Relaxed structures: Fm-3m SrCl2(111) on R-3c Al2O3(0001)

1 cell of SrCl2(111) on 1 of Al2O3(0001), with [1-10] along [1-210]; the film is strained by −3.5% and −3.5% in the plane and +5.0% along its normal. The learned potential PET-MAD placed the film on the substrate, for up to three pairs of terminations. DFT then relaxed up to 6 Å on each side of the interface, with the rest of the substrate held and the rest of the film rigid, and the same atoms of each slab alone.

The interface (16 Al, 10 Cl, 24 O and 5 Sr atoms), relaxed in r2SCAN+rVV10:
55
Lattice="4.7491 0 0 -2.3745 4.1128 0 0 0 50.4" pbc="T T F"
Al 0.001 2.742 6.702
O 3.249 0.062 6.895
O 0.804 1.268 6.895
O 3.071 2.781 6.894
Al 2.375 1.37 7.777
Al 0 0 8.041
O 1.637 0.089 9.041
O 3.853 1.371 9.042
O 1.634 2.649 9.041
Al 0 2.741 9.916
Al 2.374 1.371 10.373
O 0.727 1.482 11.218
O -1.454 2.742 11.218
O 0.727 4.001 11.218
Al 0 0 12.056
Al 0 2.742 12.539
O 1.454 0 13.377
O -0.727 1.26 13.377
O 1.647 2.853 13.377
Al 2.374 1.371 14.215
Al 0 0 14.698
O 3.102 0.111 15.536
O 0.92 1.371 15.536
O 3.102 2.631 15.536
Al 0 2.742 16.374
Al 2.374 1.371 16.857
O -0.727 1.482 17.695
O 1.454 2.742 17.695
O -0.727 4.001 17.695
Al 0 0 18.536
Al 0 2.742 19.003
O 3.274 0.001 19.87
O 0.736 1.277 19.872
O 3.112 2.835 19.871
Al 2.374 1.371 20.86
Al 2.374 4.112 21.13
O 1.568 0.11 22.025
O 3.869 1.303 22.024
O 1.685 2.699 22.025
Al 0 2.742 22.285
Cl 0.001 2.741 24.614
Sr 2.375 1.37 25.396
Cl -2.374 4.112 26.55
Cl 2.376 1.369 28.531
Sr -2.373 4.111 29.641
Cl 0.001 2.74 30.739
Cl -2.373 4.111 32.764
Sr 0.001 2.74 33.862
Cl 2.376 1.369 34.96
Cl 0.002 2.74 36.985
Sr 2.376 1.369 38.083
Cl -2.373 4.111 39.181
Cl 2.375 1.368 41.183
Sr 2.374 4.109 42.288
Cl 0.001 2.74 43.492

The strained slab of Fm-3m SrCl2(111) alone (10 Cl and 5 Sr atoms), relaxed in r2SCAN+rVV10:
15
Lattice="4.7491 0 0 -2.3745 4.1128 0 0 0 33.6" pbc="T T F"
Cl 0.004 2.736 7.17
Sr 2.376 1.366 8.375
Cl -2.372 4.109 9.479
Cl 2.379 1.366 11.481
Sr -2.371 4.109 12.58
Cl 0.004 2.738 13.678
Cl -2.37 4.108 15.703
Sr 0.004 2.737 16.8
Cl 2.378 1.367 17.898
Cl 0.004 2.737 19.923
Sr 2.379 1.367 21.021
Cl -2.37 4.109 22.119
Cl 2.378 1.366 24.122
Sr 2.377 4.107 25.226
Cl 0.004 2.738 26.43
